Relaxed structures from a DFT study of an adlayer of atomic C on Mo/Si-terminated tetragonal MoSi2(110)

They can include metastable forms and reference structures, such as a clean host or a free molecule. Learned potentials proposed many of the starting structures, and made any amorphous part.

A slab (CMo28Si56), relaxed in rev-vdW-DF2 with the first 42 atoms held:
85
Lattice="12.0174 0 0 -6.0044 10.4182 0 0 0 22.5" pbc="T T F"
Si 10.746 0.245 6
Mo 8.155 0.744 6
Si 5.564 1.243 6
Si 3.021 1.733 6
Mo 0.43 2.232 6
Si 9.857 2.732 6
Si 7.314 3.222 6
Mo 4.723 3.721 6
Si 2.132 4.22 6
Si -0.411 4.71 6
Mo -3.002 5.209 6
Si 6.424 5.708 6
Si 3.881 6.198 6
Mo 1.29 6.697 6
Si -1.301 7.197 6
Si -3.844 7.686 6
Mo 5.583 8.186 6
Si 2.992 8.685 6
Si 0.449 9.175 6
Mo -2.142 9.674 6
Si -4.733 10.173 6
Mo 0 0 8.274
Si 9.426 0.499 8.274
Si 6.884 0.989 8.274
Mo 4.293 1.488 8.274
Si 1.702 1.988 8.274
Si -0.841 2.477 8.274
Mo 8.585 2.977 8.274
Si 5.994 3.476 8.274
Si 3.451 3.966 8.274
Mo 0.86 4.465 8.274
Si -1.731 4.964 8.274
Si 7.744 5.454 8.274
Mo 5.153 5.953 8.274
Si 2.562 6.452 8.274
Si 0.019 6.942 8.274
Mo -2.572 7.441 8.274
Si 6.854 7.941 8.274
Si 4.312 8.431 8.274
Mo 1.721 8.93 8.274
Si -0.871 9.429 8.274
Si -3.413 9.919 8.274
Mo 8.162 0.762 10.502
Mo 0.433 2.235 10.528
Mo 4.727 3.708 10.531
Mo -3.003 5.21 10.514
Mo 1.285 6.712 10.531
Mo 5.579 8.185 10.528
Mo -2.15 9.657 10.502
Si 10.748 0.259 10.563
Si 5.57 1.232 10.551
Si 3.021 1.711 10.563
Si 9.865 2.74 10.568
Si 7.312 3.229 10.571
Si 2.147 4.218 10.577
Si -0.402 4.714 10.574
Si 6.414 5.706 10.574
Si 3.865 6.202 10.576
Si -1.301 7.19 10.571
Si -3.853 7.68 10.567
Si 2.991 8.709 10.564
Si 0.441 9.188 10.55
Si -4.737 10.161 10.564
Mo -0.001 0.002 12.714
Mo 4.328 1.41 12.707
Mo 8.604 3.014 12.719
Mo 0.966 4.475 12.739
Mo 5.043 5.947 12.74
Mo -2.594 7.407 12.719
Mo 1.682 9.012 12.707
Si 9.406 0.531 12.813
Si 6.919 1.061 12.801
Si 1.685 1.94 12.838
Si -0.778 2.521 12.843
Si -1.697 4.952 12.802
Si 7.708 5.47 12.802
Si 6.789 7.901 12.844
Si 4.326 8.482 12.838
Si -0.908 9.361 12.801
Si -3.396 9.89 12.812
Si 5.999 3.446 12.863
Si 3.519 3.691 12.88
Si 2.491 6.731 12.879
Si 0.012 6.974 12.863
C 3.014 5.214 13.661

A slab (C3Mo28Si56), relaxed in rev-vdW-DF2 with the first 42 atoms held:
87
Lattice="12.0174 0 0 -6.0044 10.4182 0 0 0 22.5" pbc="T T F"
Si 10.746 0.245 6
Mo 8.155 0.744 6
Si 5.564 1.243 6
Si 3.021 1.733 6
Mo 0.43 2.232 6
Si 9.857 2.732 6
Si 7.314 3.222 6
Mo 4.723 3.721 6
Si 2.132 4.22 6
Si -0.411 4.71 6
Mo -3.002 5.209 6
Si 6.424 5.708 6
Si 3.881 6.198 6
Mo 1.29 6.697 6
Si -1.301 7.197 6
Si -3.844 7.686 6
Mo 5.583 8.186 6
Si 2.992 8.685 6
Si 0.449 9.175 6
Mo -2.142 9.674 6
Si -4.733 10.173 6
Mo 0 0 8.274
Si 9.426 0.499 8.274
Si 6.884 0.989 8.274
Mo 4.293 1.488 8.274
Si 1.702 1.988 8.274
Si -0.841 2.477 8.274
Mo 8.585 2.977 8.274
Si 5.994 3.476 8.274
Si 3.451 3.966 8.274
Mo 0.86 4.465 8.274
Si -1.731 4.964 8.274
Si 7.744 5.454 8.274
Mo 5.153 5.953 8.274
Si 2.562 6.452 8.274
Si 0.019 6.942 8.274
Mo -2.572 7.441 8.274
Si 6.854 7.941 8.274
Si 4.312 8.431 8.274
Mo 1.721 8.93 8.274
Si -0.871 9.429 8.274
Si -3.413 9.919 8.274
Mo 8.178 0.764 10.518
Mo 0.438 2.229 10.525
Mo 4.724 3.704 10.521
Mo -3 5.218 10.511
Mo 1.279 6.709 10.526
Mo 5.564 8.177 10.531
Mo -2.148 9.662 10.51
Si 10.746 0.258 10.573
Si 5.591 1.234 10.552
Si 3.026 1.721 10.561
Si 9.883 2.744 10.551
Si 7.317 3.234 10.555
Si 2.148 4.225 10.57
Si -0.409 4.704 10.572
Si 6.411 5.698 10.56
Si 3.851 6.199 10.555
Si -1.306 7.186 10.565
Si -3.869 7.682 10.568
Si 2.994 8.705 10.566
Si 0.438 9.188 10.555
Si -4.731 10.154 10.561
Mo 4.444 1.411 12.733
Mo 8.66 3.051 12.69
Mo 0.955 4.465 12.738
Mo 4.981 5.909 12.73
Mo -2.688 7.428 12.732
Mo 1.617 9.021 12.734
Mo -5.925 10.384 12.732
Si 1.692 1.985 12.823
Si -0.781 2.484 12.841
Si 6.031 3.511 12.848
Si -1.698 5.004 12.816
Si 7.706 5.414 12.806
Si -0.027 6.922 12.835
Si 4.251 8.477 12.837
Si -0.991 9.2 12.837
Si -3.326 10.117 12.82
Si 9.507 0.574 12.854
Si 7.091 1.239 12.859
Si 3.534 3.666 12.862
Si 2.461 6.731 12.859
Si 6.627 7.677 12.905
C 6.056 0.008 13.631
C 2.977 5.193 13.616
C -4.338 8.901 13.652

A slab (C3Mo28Si56), relaxed in rev-vdW-DF2 with the first 42 atoms held:
87
Lattice="12.0174 0 0 -6.0044 10.4182 0 0 0 22.5" pbc="T T F"
Si 10.746 0.245 6
Mo 8.155 0.744 6
Si 5.564 1.243 6
Si 3.021 1.733 6
Mo 0.43 2.232 6
Si 9.857 2.732 6
Si 7.314 3.222 6
Mo 4.723 3.721 6
Si 2.132 4.22 6
Si -0.411 4.71 6
Mo -3.002 5.209 6
Si 6.424 5.708 6
Si 3.881 6.198 6
Mo 1.29 6.697 6
Si -1.301 7.197 6
Si -3.844 7.686 6
Mo 5.583 8.186 6
Si 2.992 8.685 6
Si 0.449 9.175 6
Mo -2.142 9.674 6
Si -4.733 10.173 6
Mo 0 0 8.274
Si 9.426 0.499 8.274
Si 6.884 0.989 8.274
Mo 4.293 1.488 8.274
Si 1.702 1.988 8.274
Si -0.841 2.477 8.274
Mo 8.585 2.977 8.274
Si 5.994 3.476 8.274
Si 3.451 3.966 8.274
Mo 0.86 4.465 8.274
Si -1.731 4.964 8.274
Si 7.744 5.454 8.274
Mo 5.153 5.953 8.274
Si 2.562 6.452 8.274
Si 0.019 6.942 8.274
Mo -2.572 7.441 8.274
Si 6.854 7.941 8.274
Si 4.312 8.431 8.274
Mo 1.721 8.93 8.274
Si -0.871 9.429 8.274
Si -3.413 9.919 8.274
Mo 8.174 0.754 10.502
Si 5.588 1.248 10.539
Si 3.014 1.735 10.547
Mo 0.433 2.222 10.537
Mo 4.724 3.716 10.512
Mo -3.004 5.215 10.538
Mo 1.275 6.713 10.531
Mo 5.569 8.163 10.517
Si 2.995 8.689 10.548
Si 0.441 9.203 10.549
Mo -2.136 9.684 10.504
Si 10.752 0.231 10.558
Si 9.879 2.734 10.572
Si 7.316 3.217 10.576
Si 2.128 4.229 10.577
Si -0.421 4.713 10.591
Si 6.422 5.686 10.571
Si 3.855 6.193 10.562
Si -1.304 7.219 10.566
Si -3.864 7.686 10.562
Si -4.72 10.15 10.552
Mo 4.361 1.491 12.68
Mo 8.685 2.975 12.733
Mo 5.005 5.894 12.742
Mo -2.692 7.519 12.743
Mo 1.702 9.002 12.689
Mo -5.895 10.311 12.73
Si 9.446 0.468 12.799
Si 6.934 1.046 12.807
Si 6.048 3.446 12.844
Si 3.447 3.722 12.798
Mo 0.841 4.476 12.774
Si -0.037 7.031 12.843
Si 4.273 8.434 12.837
Si -0.836 9.477 12.842
Si -3.254 10.116 12.815
Si 1.703 1.963 12.869
Si -0.753 2.194 12.883
Si -1.795 5.238 12.877
Si 7.694 5.424 12.861
Si 2.424 6.699 12.879
Si 6.636 7.687 12.862
C -1.251 3.727 13.649
C -4.286 8.89 13.612
C 3.007 5.215 13.667

A slab (C3Mo28Si56), relaxed in rev-vdW-DF2 with the first 42 atoms held:
87
Lattice="12.0174 0 0 -6.0044 10.4182 0 0 0 22.5" pbc="T T F"
Si 10.746 0.245 6
Mo 8.155 0.744 6
Si 5.564 1.243 6
Si 3.021 1.733 6
Mo 0.43 2.232 6
Si 9.857 2.732 6
Si 7.314 3.222 6
Mo 4.723 3.721 6
Si 2.132 4.22 6
Si -0.411 4.71 6
Mo -3.002 5.209 6
Si 6.424 5.708 6
Si 3.881 6.198 6
Mo 1.29 6.697 6
Si -1.301 7.197 6
Si -3.844 7.686 6
Mo 5.583 8.186 6
Si 2.992 8.685 6
Si 0.449 9.175 6
Mo -2.142 9.674 6
Si -4.733 10.173 6
Mo 0 0 8.274
Si 9.426 0.499 8.274
Si 6.884 0.989 8.274
Mo 4.293 1.488 8.274
Si 1.702 1.988 8.274
Si -0.841 2.477 8.274
Mo 8.585 2.977 8.274
Si 5.994 3.476 8.274
Si 3.451 3.966 8.274
Mo 0.86 4.465 8.274
Si -1.731 4.964 8.274
Si 7.744 5.454 8.274
Mo 5.153 5.953 8.274
Si 2.562 6.452 8.274
Si 0.019 6.942 8.274
Mo -2.572 7.441 8.274
Si 6.854 7.941 8.274
Si 4.312 8.431 8.274
Mo 1.721 8.93 8.274
Si -0.871 9.429 8.274
Si -3.413 9.919 8.274
Mo 8.167 0.767 10.512
Mo 0.447 2.231 10.525
Mo 4.724 3.712 10.532
Si -0.388 4.7 10.528
Mo -3.002 5.209 10.511
Si 6.401 5.718 10.527
Mo 1.29 6.706 10.533
Mo 5.567 8.187 10.525
Mo -2.153 9.652 10.511
Si 10.741 0.264 10.555
Si 5.583 1.233 10.555
Si 3.026 1.701 10.568
Si 9.876 2.747 10.575
Si 7.312 3.249 10.578
Si 2.16 4.213 10.554
Si 3.854 6.205 10.554
Si -1.298 7.169 10.577
Si -3.862 7.671 10.575
Si 2.988 8.717 10.568
Si 0.431 9.185 10.555
Si -4.728 10.154 10.555
Mo 0.001 0 12.691
Mo 4.408 1.381 12.732
Mo 8.65 3.091 12.741
Mo 1.014 4.462 12.729
Mo 5.002 5.956 12.729
Mo -2.635 7.327 12.741
Mo 1.607 9.037 12.732
Si 9.463 0.588 12.83
Si 7.07 1.234 12.839
Si 1.735 1.918 12.826
Si -1.381 4.885 12.842
Si 7.397 5.533 12.841
Si 4.28 8.5 12.827
Si -1.055 9.184 12.838
Si -3.449 9.83 12.83
Si -0.744 2.459 12.86
Si 5.975 3.47 12.892
Si 3.528 3.661 12.887
Si 2.487 6.757 12.887
Si 0.04 6.948 12.892
Si 6.758 7.959 12.86
C -3.001 5.209 13.534
C 6.01 -0.001 13.599
C 3.007 5.209 13.627

A slab (C3Mo28Si56), relaxed in rev-vdW-DF2 with the first 42 atoms held:
87
Lattice="12.0174 0 0 -6.0044 10.4182 0 0 0 22.5" pbc="T T F"
Si 10.746 0.245 6
Mo 8.155 0.744 6
Si 5.564 1.243 6
Si 3.021 1.733 6
Mo 0.43 2.232 6
Si 9.857 2.732 6
Si 7.314 3.222 6
Mo 4.723 3.721 6
Si 2.132 4.22 6
Si -0.411 4.71 6
Mo -3.002 5.209 6
Si 6.424 5.708 6
Si 3.881 6.198 6
Mo 1.29 6.697 6
Si -1.301 7.197 6
Si -3.844 7.686 6
Mo 5.583 8.186 6
Si 2.992 8.685 6
Si 0.449 9.175 6
Mo -2.142 9.674 6
Si -4.733 10.173 6
Mo 0 0 8.274
Si 9.426 0.499 8.274
Si 6.884 0.989 8.274
Mo 4.293 1.488 8.274
Si 1.702 1.988 8.274
Si -0.841 2.477 8.274
Mo 8.585 2.977 8.274
Si 5.994 3.476 8.274
Si 3.451 3.966 8.274
Mo 0.86 4.465 8.274
Si -1.731 4.964 8.274
Si 7.744 5.454 8.274
Mo 5.153 5.953 8.274
Si 2.562 6.452 8.274
Si 0.019 6.942 8.274
Mo -2.572 7.441 8.274
Si 6.854 7.941 8.274
Si 4.312 8.431 8.274
Mo 1.721 8.93 8.274
Si -0.871 9.429 8.274
Si -3.413 9.919 8.274
Mo 8.166 0.741 10.521
Mo 0.446 2.242 10.528
Mo 4.732 3.707 10.504
Si 2.151 4.234 10.545
Mo -3.001 5.208 10.528
Si 3.865 6.181 10.546
Mo 1.283 6.709 10.504
Mo 5.57 8.173 10.527
Mo -2.15 9.675 10.521
Si 10.751 0.246 10.581
Si 5.58 1.234 10.558
Si 3.022 1.747 10.566
Si 9.884 2.729 10.563
Si 7.326 3.22 10.564
Si -0.409 4.72 10.56
Si 6.424 5.696 10.559
Si -1.31 7.195 10.562
Si -3.869 7.687 10.564
Si 2.992 8.669 10.565
Si 0.436 9.183 10.559
Si -4.734 10.169 10.579
Mo 4.404 1.476 12.726
Mo 8.726 2.968 12.733
Mo 0.934 4.521 12.691
Mo 5.083 5.894 12.692
Mo -2.708 7.447 12.732
Mo 1.613 8.939 12.726
Si 9.371 0.259 12.825
Si 6.019 3.529 12.809
Si 3.469 3.893 12.81
Si 2.547 6.522 12.81
Si -0.005 6.886 12.807
Si -3.357 10.159 12.825
Mo -6.003 10.416 12.77
Si 7.013 1.236 12.867
Si 1.75 2.064 12.867
Si -0.664 2.727 12.871
Si -1.737 5.054 12.854
Si 7.752 5.361 12.854
Si 6.678 7.691 12.872
Si 4.266 8.353 12.865
Si -0.996 9.18 12.861
C 10.361 1.484 13.663
C -4.329 8.919 13.663
C 0.005 10.416 13.664

A slab (C5Mo28Si56), relaxed in rev-vdW-DF2 with the first 42 atoms held:
89
Lattice="12.0174 0 0 -6.0044 10.4182 0 0 0 22.5" pbc="T T F"
Si 10.746 0.245 6
Mo 8.155 0.744 6
Si 5.564 1.243 6
Si 3.021 1.733 6
Mo 0.43 2.232 6
Si 9.857 2.732 6
Si 7.314 3.222 6
Mo 4.723 3.721 6
Si 2.132 4.22 6
Si -0.411 4.71 6
Mo -3.002 5.209 6
Si 6.424 5.708 6
Si 3.881 6.198 6
Mo 1.29 6.697 6
Si -1.301 7.197 6
Si -3.844 7.686 6
Mo 5.583 8.186 6
Si 2.992 8.685 6
Si 0.449 9.175 6
Mo -2.142 9.674 6
Si -4.733 10.173 6
Mo 0 0 8.274
Si 9.426 0.499 8.274
Si 6.884 0.989 8.274
Mo 4.293 1.488 8.274
Si 1.702 1.988 8.274
Si -0.841 2.477 8.274
Mo 8.585 2.977 8.274
Si 5.994 3.476 8.274
Si 3.451 3.966 8.274
Mo 0.86 4.465 8.274
Si -1.731 4.964 8.274
Si 7.744 5.454 8.274
Mo 5.153 5.953 8.274
Si 2.562 6.452 8.274
Si 0.019 6.942 8.274
Mo -2.572 7.441 8.274
Si 6.854 7.941 8.274
Si 4.312 8.431 8.274
Mo 1.721 8.93 8.274
Si -0.871 9.429 8.274
Si -3.413 9.919 8.274
Mo 8.169 0.766 10.527
Si 5.592 1.241 10.546
Si 3.018 1.72 10.549
Mo 0.441 2.225 10.521
Si 9.884 2.751 10.545
Mo 4.721 3.7 10.52
Mo -3 5.229 10.52
Si 3.858 6.177 10.546
Mo 1.279 6.704 10.521
Si -3.871 7.69 10.547
Mo 5.567 8.165 10.532
Mo -2.142 9.673 10.507
Si 10.743 0.238 10.569
Si 7.317 3.237 10.556
Si 2.137 4.213 10.57
Si -0.416 4.716 10.572
Si 6.424 5.692 10.558
Si -1.296 7.209 10.554
Si 2.991 8.689 10.561
Si 0.44 9.199 10.565
Si -4.727 10.152 10.564
Mo 4.433 1.42 12.726
Mo 8.719 3.054 12.719
Mo 5.023 5.878 12.723
Mo -2.706 7.506 12.726
Mo 1.709 8.97 12.745
Mo -5.968 10.378 12.732
Si 9.483 0.723 12.829
Si 1.707 1.955 12.844
Si -0.708 2.305 12.834
Si 6.04 3.504 12.841
Si 3.499 3.652 12.848
Mo 0.865 4.468 12.754
Si 7.706 5.429 12.844
Si 2.456 6.625 12.81
Si 0.027 6.972 12.846
Si -0.942 9.217 12.822
Si -3.348 10.131 12.811
Si 7.047 1.286 12.867
Si -1.772 5.277 12.851
Si 6.701 7.647 12.871
Si 4.29 8.22 12.851
C 2.988 5.144 13.65
C 6.024 0.057 13.655
C -1.262 3.785 13.656
C -4.293 8.873 13.665
C 3.709 9.643 13.755

A slab (C5Mo28Si56), relaxed in rev-vdW-DF2 with the first 42 atoms held:
89
Lattice="12.0174 0 0 -6.0044 10.4182 0 0 0 22.5" pbc="T T F"
Si 10.746 0.245 6
Mo 8.155 0.744 6
Si 5.564 1.243 6
Si 3.021 1.733 6
Mo 0.43 2.232 6
Si 9.857 2.732 6
Si 7.314 3.222 6
Mo 4.723 3.721 6
Si 2.132 4.22 6
Si -0.411 4.71 6
Mo -3.002 5.209 6
Si 6.424 5.708 6
Si 3.881 6.198 6
Mo 1.29 6.697 6
Si -1.301 7.197 6
Si -3.844 7.686 6
Mo 5.583 8.186 6
Si 2.992 8.685 6
Si 0.449 9.175 6
Mo -2.142 9.674 6
Si -4.733 10.173 6
Mo 0 0 8.274
Si 9.426 0.499 8.274
Si 6.884 0.989 8.274
Mo 4.293 1.488 8.274
Si 1.702 1.988 8.274
Si -0.841 2.477 8.274
Mo 8.585 2.977 8.274
Si 5.994 3.476 8.274
Si 3.451 3.966 8.274
Mo 0.86 4.465 8.274
Si -1.731 4.964 8.274
Si 7.744 5.454 8.274
Mo 5.153 5.953 8.274
Si 2.562 6.452 8.274
Si 0.019 6.942 8.274
Mo -2.572 7.441 8.274
Si 6.854 7.941 8.274
Si 4.312 8.431 8.274
Mo 1.721 8.93 8.274
Si -0.871 9.429 8.274
Si -3.413 9.919 8.274
Mo 8.171 0.766 10.532
Si 5.591 1.24 10.547
Mo 0.441 2.227 10.52
Si 9.88 2.753 10.546
Mo 4.72 3.701 10.519
Mo -3 5.23 10.52
Si 3.854 6.179 10.545
Mo 1.28 6.704 10.521
Si -1.298 7.21 10.549
Si -3.872 7.689 10.546
Mo 5.569 8.164 10.527
Mo -2.142 9.675 10.506
Si 10.746 0.241 10.561
Si 3.017 1.721 10.553
Si 7.314 3.238 10.558
Si 2.136 4.214 10.572
Si -0.416 4.717 10.57
Si 6.421 5.692 10.556
Si 2.995 8.693 10.569
Si 0.443 9.196 10.565
Si -4.723 10.149 10.564
Mo 4.426 1.424 12.725
Mo 8.715 3.053 12.722
Mo 5.019 5.876 12.719
Mo -2.712 7.511 12.725
Mo 1.685 8.97 12.732
Mo 6.023 10.38 12.745
Si 1.694 1.959 12.846
Si -0.736 2.306 12.809
Si 6.032 3.502 12.843
Si 3.493 3.655 12.85
Mo 0.856 4.463 12.754
Si -1.779 5.279 12.848
Si 7.697 5.427 12.841
Si 2.429 6.624 12.833
Si 0.013 6.976 12.844
Si 4.254 8.207 12.828
Si -0.936 9.218 12.812
Si -3.342 10.131 12.822
Si 9.448 0.711 12.85
Si 7.038 1.284 12.873
Si 6.69 7.645 12.867
C 6.013 0.058 13.666
C -1.266 3.787 13.65
C 2.981 5.145 13.657
C -4.304 8.873 13.655
C 4.021 9.705 13.754

A slab (C5Mo28Si56), relaxed in rev-vdW-DF2 with the first 42 atoms held:
89
Lattice="12.0174 0 0 -6.0044 10.4182 0 0 0 22.5" pbc="T T F"
Si 10.746 0.245 6
Mo 8.155 0.744 6
Si 5.564 1.243 6
Si 3.021 1.733 6
Mo 0.43 2.232 6
Si 9.857 2.732 6
Si 7.314 3.222 6
Mo 4.723 3.721 6
Si 2.132 4.22 6
Si -0.411 4.71 6
Mo -3.002 5.209 6
Si 6.424 5.708 6
Si 3.881 6.198 6
Mo 1.29 6.697 6
Si -1.301 7.197 6
Si -3.844 7.686 6
Mo 5.583 8.186 6
Si 2.992 8.685 6
Si 0.449 9.175 6
Mo -2.142 9.674 6
Si -4.733 10.173 6
Mo 0 0 8.274
Si 9.426 0.499 8.274
Si 6.884 0.989 8.274
Mo 4.293 1.488 8.274
Si 1.702 1.988 8.274
Si -0.841 2.477 8.274
Mo 8.585 2.977 8.274
Si 5.994 3.476 8.274
Si 3.451 3.966 8.274
Mo 0.86 4.465 8.274
Si -1.731 4.964 8.274
Si 7.744 5.454 8.274
Mo 5.153 5.953 8.274
Si 2.562 6.452 8.274
Si 0.019 6.942 8.274
Mo -2.572 7.441 8.274
Si 6.854 7.941 8.274
Si 4.312 8.431 8.274
Mo 1.721 8.93 8.274
Si -0.871 9.429 8.274
Si -3.413 9.919 8.274
Mo 8.18 0.756 10.519
Si 5.587 1.229 10.542
Si 3.014 1.724 10.549
Mo 0.431 2.226 10.534
Mo 4.715 3.702 10.531
Mo -2.995 5.228 10.532
Mo 1.29 6.705 10.534
Si -1.293 7.206 10.549
Si -3.865 7.701 10.542
Mo 5.558 8.174 10.518
Si 0.449 9.19 10.546
Mo -2.142 9.674 10.502
Si -4.732 10.159 10.546
Si 10.74 0.239 10.551
Si 9.878 2.74 10.571
Si 7.321 3.232 10.565
Si 2.136 4.221 10.566
Si -0.415 4.709 10.566
Si 6.418 5.699 10.564
Si 3.86 6.19 10.57
Si 2.998 8.691 10.551
Mo 4.407 1.422 12.724
Mo -2.687 7.508 12.724
Mo 1.647 8.99 12.723
Mo -5.93 10.358 12.723
Si 9.474 0.492 12.837
Si 7.108 1.173 12.85
Mo 8.656 3.035 12.755
Si 5.934 3.302 12.828
Si 3.433 3.675 12.833
Mo 0.861 4.465 12.756
Si -1.711 5.255 12.835
Si 7.809 5.625 12.832
Mo 5.085 5.893 12.756
Si 6.633 7.756 12.846
Si 4.266 8.437 12.838
Si -0.959 9.21 12.801
Si -3.324 10.139 12.801
Si 1.687 1.966 12.868
Si -0.783 2.235 12.855
Si 2.502 6.696 12.856
Si 0.033 6.965 12.867
C 6.024 0.008 13.643
C -4.303 8.922 13.642
C -1.266 3.745 13.669
C 2.991 5.186 13.668
C 6.847 4.481 13.779

A slab (C5Mo28Si56), relaxed in rev-vdW-DF2 with the first 42 atoms held:
89
Lattice="12.0174 0 0 -6.0044 10.4182 0 0 0 22.5" pbc="T T F"
Si 10.746 0.245 6
Mo 8.155 0.744 6
Si 5.564 1.243 6
Si 3.021 1.733 6
Mo 0.43 2.232 6
Si 9.857 2.732 6
Si 7.314 3.222 6
Mo 4.723 3.721 6
Si 2.132 4.22 6
Si -0.411 4.71 6
Mo -3.002 5.209 6
Si 6.424 5.708 6
Si 3.881 6.198 6
Mo 1.29 6.697 6
Si -1.301 7.197 6
Si -3.844 7.686 6
Mo 5.583 8.186 6
Si 2.992 8.685 6
Si 0.449 9.175 6
Mo -2.142 9.674 6
Si -4.733 10.173 6
Mo 0 0 8.274
Si 9.426 0.499 8.274
Si 6.884 0.989 8.274
Mo 4.293 1.488 8.274
Si 1.702 1.988 8.274
Si -0.841 2.477 8.274
Mo 8.585 2.977 8.274
Si 5.994 3.476 8.274
Si 3.451 3.966 8.274
Mo 0.86 4.465 8.274
Si -1.731 4.964 8.274
Si 7.744 5.454 8.274
Mo 5.153 5.953 8.274
Si 2.562 6.452 8.274
Si 0.019 6.942 8.274
Mo -2.572 7.441 8.274
Si 6.854 7.941 8.274
Si 4.312 8.431 8.274
Mo 1.721 8.93 8.274
Si -0.871 9.429 8.274
Si -3.413 9.919 8.274
Mo 8.176 0.766 10.535
Si 5.591 1.232 10.545
Mo 0.446 2.236 10.521
Mo 4.72 3.704 10.523
Si 2.154 4.212 10.541
Si -0.391 4.712 10.522
Mo -3.003 5.233 10.528
Si 6.392 5.706 10.491
Si 3.849 6.191 10.542
Mo 1.283 6.704 10.527
Mo 5.57 8.176 10.537
Mo -2.145 9.654 10.519
Si 10.746 0.268 10.575
Si 3.025 1.713 10.556
Si 9.878 2.763 10.557
Si 7.313 3.237 10.56
Si -1.298 7.176 10.576
Si -3.867 7.681 10.569
Si 2.997 8.716 10.576
Si 0.437 9.185 10.566
Si -4.722 10.155 10.564
Mo -0.006 0.011 12.74
Mo 4.43 1.406 12.723
Mo 8.638 3.118 12.724
Mo 0.986 4.453 12.717
Mo 4.999 5.912 12.724
Mo 1.663 8.984 12.733
Si 1.688 1.974 12.84
Si -0.749 2.488 12.845
Si 7.412 5.436 12.751
Si 2.438 6.66 12.846
Mo -2.724 7.399 12.775
Si 6.651 7.763 12.84
Si 4.23 8.272 12.847
Si -0.968 9.183 12.821
Si -3.366 10.141 12.822
Si 9.471 0.81 12.888
Si 7.035 1.266 12.86
Si 5.97 3.468 12.884
Si 3.51 3.642 12.863
Si -1.371 4.865 12.865
Si 0.022 6.954 12.87
C -2.985 5.242 13.491
C 6.016 0.025 13.646
C 3.022 5.167 13.64
C -4.174 8.8 13.687
C 4.046 9.787 13.768

A slab (C6Mo28Si56), relaxed in rev-vdW-DF2 with the first 42 atoms held:
90
Lattice="12.0174 0 0 -6.0044 10.4182 0 0 0 22.5" pbc="T T F"
Si 10.746 0.245 6
Mo 8.155 0.744 6
Si 5.564 1.243 6
Si 3.021 1.733 6
Mo 0.43 2.232 6
Si 9.857 2.732 6
Si 7.314 3.222 6
Mo 4.723 3.721 6
Si 2.132 4.22 6
Si -0.411 4.71 6
Mo -3.002 5.209 6
Si 6.424 5.708 6
Si 3.881 6.198 6
Mo 1.29 6.697 6
Si -1.301 7.197 6
Si -3.844 7.686 6
Mo 5.583 8.186 6
Si 2.992 8.685 6
Si 0.449 9.175 6
Mo -2.142 9.674 6
Si -4.733 10.173 6
Mo 0 0 8.274
Si 9.426 0.499 8.274
Si 6.884 0.989 8.274
Mo 4.293 1.488 8.274
Si 1.702 1.988 8.274
Si -0.841 2.477 8.274
Mo 8.585 2.977 8.274
Si 5.994 3.476 8.274
Si 3.451 3.966 8.274
Mo 0.86 4.465 8.274
Si -1.731 4.964 8.274
Si 7.744 5.454 8.274
Mo 5.153 5.953 8.274
Si 2.562 6.452 8.274
Si 0.019 6.942 8.274
Mo -2.572 7.441 8.274
Si 6.854 7.941 8.274
Si 4.312 8.431 8.274
Mo 1.721 8.93 8.274
Si -0.871 9.429 8.274
Si -3.413 9.919 8.274
Mo 8.174 0.761 10.528
Si 5.586 1.228 10.533
Si 3.01 1.72 10.546
Mo 0.435 2.233 10.527
Mo 4.714 3.696 10.531
Mo -2.994 5.234 10.531
Mo 1.286 6.697 10.527
Si -1.289 7.209 10.548
Si -3.865 7.703 10.533
Mo 5.563 8.169 10.53
Mo -2.142 9.674 10.508
Si 10.74 0.241 10.562
Si 9.877 2.753 10.563
Si 7.319 3.236 10.557
Si 2.136 4.21 10.557
Si -0.416 4.719 10.559
Si 6.42 5.695 10.557
Si 3.862 6.176 10.56
Si 2.997 8.687 10.558
Si 0.447 9.187 10.561
Si -4.733 10.162 10.562
Mo 4.41 1.406 12.719
Mo 8.632 3.052 12.75
Mo 0.864 4.466 12.748
Mo -2.685 7.523 12.719
Mo 1.731 8.953 12.739
Mo 6.019 10.396 12.731
Si 9.465 0.729 12.83
Si 7.046 1.185 12.83
Si -0.747 2.321 12.838
Si 5.922 3.309 12.819
Si 3.431 3.643 12.842
Si -1.707 5.288 12.845
Si 7.823 5.62 12.824
Mo 5.111 5.88 12.751
Si 2.487 6.61 12.818
Si 6.7 7.747 12.831
Si 4.295 8.21 12.842
Si -0.927 9.205 12.809
Si -3.36 10.144 12.806
Si 1.674 1.952 12.864
Si 0.056 6.978 12.866
C 5.995 0.03 13.683
C -1.253 3.8 13.69
C 2.979 5.134 13.684
C -4.263 8.897 13.689
C 3.78 9.657 13.75
C 6.857 4.474 13.767
